Relaxed structures: Al0.0625Ga0.9375As0.4375Sb0.5625/In0.4375Al0.1875Ga0.375As0.875Sb0.125 on InP(001)

Each layer is strained to the substrate's lattice, and an alloy is one quasirandom cell.

A superlattice of the two layers (Al7As33Ga30In11Sb15), relaxed in r2SCAN:
96
Lattice="8.3226 0 0 0 8.3226 0 0 0 35.5241" pbc="T T T"
Ga 0.016 4.178 0.692
Ga 4.137 4.225 0.716
Ga 0.101 8.306 0.766
Ga 4.064 8.266 0.765
Sb 6.235 8.303 2.227
Sb 2.078 4.199 2.3
Sb 6.236 4.183 2.266
As 2.091 8.277 2.251
Al 2.172 1.948 3.699
Ga 6.149 2.054 3.782
Ga 2.076 6.353 3.805
Ga 6.247 6.274 3.854
Sb 0.008 2.039 5.232
As 4.14 2.022 5.194
As 0.008 6.31 5.218
As 4.153 6.287 5.198
Ga 4.149 4.159 6.487
Ga 0.009 4.285 6.594
Ga 4.163 8.308 6.669
Ga 8.314 8.225 6.774
Sb 2.113 4.189 8.105
Sb 6.209 4.19 8.109
As 2.108 8.278 8.102
As 6.209 8.28 8.11
Ga 2.083 1.972 9.508
Ga 6.242 1.96 9.533
Ga 2.177 6.335 9.619
Ga 6.137 6.352 9.641
Sb 0.017 2.025 11.108
Sb 4.151 2.036 11.093
Sb 0.01 6.289 11.124
As 4.144 6.312 11.089
Ga 4.163 4.285 12.475
Ga 8.32 4.153 12.634
Ga 4.091 8.222 12.638
Ga 0.108 0 12.764
Sb 2.146 4.172 14.123
Sb 6.179 4.195 14.151
As 2.141 8.288 14.157
Sb 6.217 8.29 14.175
Al 2.23 1.964 15.6
Ga 6.079 2.074 15.689
Ga 2.106 6.318 15.652
Ga 6.236 6.25 15.79
Sb 0.009 2.084 17.025
As 0.053 6.252 17.04
As 4.126 6.328 17.12
As 4.128 1.978 17.179
Ga 4.145 8.279 18.626
In 4.122 4.186 18.657
In 0.054 4.258 18.721
In 0.037 8.239 18.718
As 6.128 8.21 20.083
As 6.234 4.285 20.217
As 2.219 8.307 20.193
As 2.105 4.176 20.341
Al 2.118 2.041 21.598
In 6.226 2.037 21.581
Al 2.13 6.283 21.631
Ga 6.185 6.301 21.627
As 0.005 6.374 22.934
As 0.11 1.966 23.007
As 4.072 2.068 23.074
As 4.153 6.265 23.071
Ga 4.182 4.152 24.399
In 8.306 4.19 24.418
Ga 4.13 0.021 24.47
Ga 0.052 8.314 24.475
As 6.239 0.03 25.754
As 6.124 4.134 25.853
As 2.108 0.026 25.951
Sb 2.204 4.155 26.083
In 6.102 6.282 27.334
In 6.204 2.039 27.438
Ga 2.203 6.39 27.432
Al 2.113 1.942 27.549
As 0.07 2.052 28.908
Sb 0.064 6.254 28.871
As 4.087 1.95 29.034
As 4.074 6.379 29.002
In 4.111 4.179 30.469
Ga 4.121 8.311 30.535
In 0.017 0.06 30.587
In 0.047 4.085 30.551
As 6.221 4.24 32.038
As 6.126 8.254 31.977
As 2.179 0.017 32.089
As 2.102 4.139 32.16
Al 2.082 6.252 33.438
Ga 6.23 6.274 33.441
Al 2.118 2.066 33.494
In 6.189 2.06 33.506
As 0.01 6.268 34.824
As 4.141 6.254 34.819
As 0.103 2.056 34.91
As 4.041 2.073 35
